Relaxed surfaces of Hf8O15F2 (C2/c)

Miller indices refer to the conventional cell with roughly a = 42.8 Å, b = 5.2 Å, c = 5.3 Å, beta = 97.2°. A slab's termination, or an adsorbate's site, needn't be the most stable one. Unless it was free, the lattice is the bulk crystal's, which may come from another functional.

A (71-1) slab (16 F, 64 Hf and 120 O atoms), relaxed in r2SCAN:
200
Lattice="7.4041 0 0 -0.0416 23.7886 0 0 0 28.2271" pbc="T T F"
F 1.776 20.515 7.419
O 2.416 15.267 7.596
O 1.736 18.247 7.846
O 5.523 18.75 7.84
O 5.514 9.475 7.973
O 4.907 12.489 8.242
O 1.241 3.599 8.299
Hf 0.038 19.511 8.271
Hf 3.471 19.457 8.333
O 1.157 12.773 8.359
O 4.962 14.952 8.522
O 0.61 6.621 8.571
Hf 3.163 13.757 8.638
F 1.791 22.972 8.557
O 4.263 6.905 8.667
O 4.005 21.267 8.741
O 7.347 15.526 8.839
O 3.817 0.764 8.928
O 0.638 9.08 8.923
Hf 6.569 13.553 8.901
Hf 1.751 16.504 8.931
Hf 6.249 7.931 8.958
Hf 5.628 16.777 9.004
O 7.374 1.102 9.09
O 3.034 9.648 9.13
O 3.784 3.218 9.222
Hf 2.259 7.7 9.241
O 7.169 21.164 9.165
Hf 1.995 2.048 9.27
Hf 4.816 10.687 9.345
O 3.73 17.486 9.328
Hf 1.358 10.929 9.373
O 6.171 3.799 9.489
Hf 5.434 1.843 9.59
O 7.321 18 9.604
Hf 0.55 4.823 9.661
Hf 4.478 5.071 9.681
O 6.803 11.572 9.808
Hf 0.257 22.978 9.947
O 3.055 12.051 9.994
Hf 3.614 22.795 9.983
O 2.524 5.713 10.142
O 2.583 14.921 10.161
F 2.69 19.45 10.188
O 6.158 6.203 10.326
O 5.629 23.541 10.418
O 5.604 9.033 10.501
O 1.918 0.405 10.713
F 1.995 21.741 10.749
O 1.378 3.168 10.826
O 6.145 13.777 10.835
O 5.527 16.54 11.017
F 5.422 18.92 11.113
O 1.885 7.918 11.195
O 1.746 17.074 11.217
F 4.694 21.26 11.331
O 1.246 10.701 11.435
O 5.018 2.001 11.534
Hf 3.643 17.93 11.53
O 4.888 11.187 11.637
Hf 7.257 17.837 11.696
O 4.368 4.809 11.755
Hf 6.894 12.031 11.911
O 1.23 13.174 11.915
O 0.604 5.302 11.954
O 0.364 19.645 12.13
O 0.044 22.701 12.1
Hf 2.618 6.155 12.233
Hf 2.963 11.901 12.152
Hf 1.987 15.037 12.162
O 4.344 7.284 12.306
O 3.705 23.227 12.314
O 3.719 13.786 12.389
Hf 5.425 14.916 12.396
Hf 5.757 0.232 12.542
Hf 6.083 6.01 12.451
Hf 5.129 9.166 12.496
O 0.075 1.397 12.623
O 0.061 15.759 12.636
O 6.835 7.895 12.687
Hf 1.821 0.135 12.78
Hf 0.858 3.276 12.796
Hf 1.124 9.02 12.782
O 3.699 16.284 12.827
O 3.329 19.349 12.771
O 3.172 9.869 13.019
O 2.563 2.009 13.07
Hf 4.266 3.128 13.099
O 6.822 10.362 13.206
Hf 3.919 21.163 13.214
O 6.303 3.978 13.339
O 6.227 13.248 13.388
Hf 0.043 21.067 13.415
O 2.543 4.48 13.534
F 6.405 17.684 13.565
O 1.908 7.333 13.738
O 1.998 21.87 13.703
F 5.692 20.013 13.811
O 5.638 22.389 13.889
O 5.075 1.443 14.07
O 2.452 12.014 14.157
O 1.848 14.857 14.338
F 1.794 17.232 14.416
O 5.619 6.124 14.489
O 5.488 15.375 14.524
O 4.984 8.977 14.693
F 1.081 19.561 14.663
O 1.301 0.209 14.839
Hf 0.039 16.178 14.812
O 1.225 9.479 14.888
O 0.706 3.094 15.021
Hf 3.567 16.082 15.013
Hf 3.262 10.329 15.128
O 4.356 3.588 15.208
O 4.964 11.448 15.157
Hf 6.403 4.437 15.445
Hf 6.67 10.181 15.431
Hf 5.706 13.322 15.447
O 3.787 20.962 15.4
O 0.692 5.562 15.54
O 4.157 17.897 15.456
O 0.048 12.06 15.605
O 0.021 21.487 15.591
Hf 2.399 4.291 15.731
Hf 1.771 13.225 15.685
Hf 1.445 7.447 15.776
Hf 2.061 22.33 15.831
O 3.767 23.46 15.838
O 3.184 6.173 15.921
O 3.781 14.018 15.913
Hf 4.91 7.301 15.994
Hf 4.565 1.556 16.075
O 0.038 14.545 16.127
O 7.122 17.6 16.098
Hf 5.499 22.208 16.065
O 6.297 0.283 16.312
Hf 0.634 1.426 16.316
O 6.924 8.155 16.273
O 3.159 8.648 16.472
Hf 0.229 19.409 16.532
O 2.64 2.27 16.59
O 2.51 11.456 16.693
Hf 3.843 19.316 16.697
O 6.282 2.756 16.792
F 2.792 15.985 16.896
O 5.642 5.539 17.032
O 5.74 20.172 17.01
F 2.064 18.326 17.114
O 1.959 20.706 17.21
O 6.15 10.289 17.402
O 1.341 23.469 17.392
O 5.61 13.052 17.514
F 5.491 15.504 17.478
O 1.923 4.424 17.726
O 1.857 13.704 17.809
O 1.369 7.253 17.901
F 4.796 17.795 18.04
O 5.003 7.744 18.085
O 4.903 22.325 18.066
O 4.472 1.406 18.233
Hf 3.872 14.451 18.244
Hf 7.229 14.267 18.28
O 0.724 1.884 18.419
Hf 3.049 8.385 18.546
Hf 6.978 8.634 18.567
Hf 2.094 11.614 18.637
O 0.165 19.245 18.623
O 1.356 9.657 18.738
Hf 6.169 2.528 18.854
Hf 2.711 2.77 18.882
O 3.756 19.759 18.899
Hf 5.269 5.757 18.986
O 3.744 10.239 19.005
Hf 5.532 11.409 18.958
O 4.494 3.809 19.097
O 0.154 12.354 19.137
O 0.317 16.081 19.062
Hf 1.858 20.468 19.223
O 6.889 4.377 19.304
Hf 1.278 5.526 19.269
O 3.71 12.693 19.3
Hf 5.735 20.741 19.296
Hf 0.917 23.692 19.326
O 0.139 21.719 19.389
O 3.481 15.979 19.486
O 3.265 6.551 19.56
Hf 4.323 23.488 19.589
O 6.917 6.835 19.656
F 5.695 14.274 19.67
O 2.524 22.293 19.706
O 6.37 0.684 19.868
O 6.287 9.858 19.928
Hf 4.015 17.788 19.894
O 2.621 0.968 19.986
Hf 0.044 17.734 19.956
O 2.014 3.982 20.254
O 1.963 18.496 20.387
O 5.75 18.999 20.381
O 5.07 21.979 20.631
F 5.71 16.73 20.808
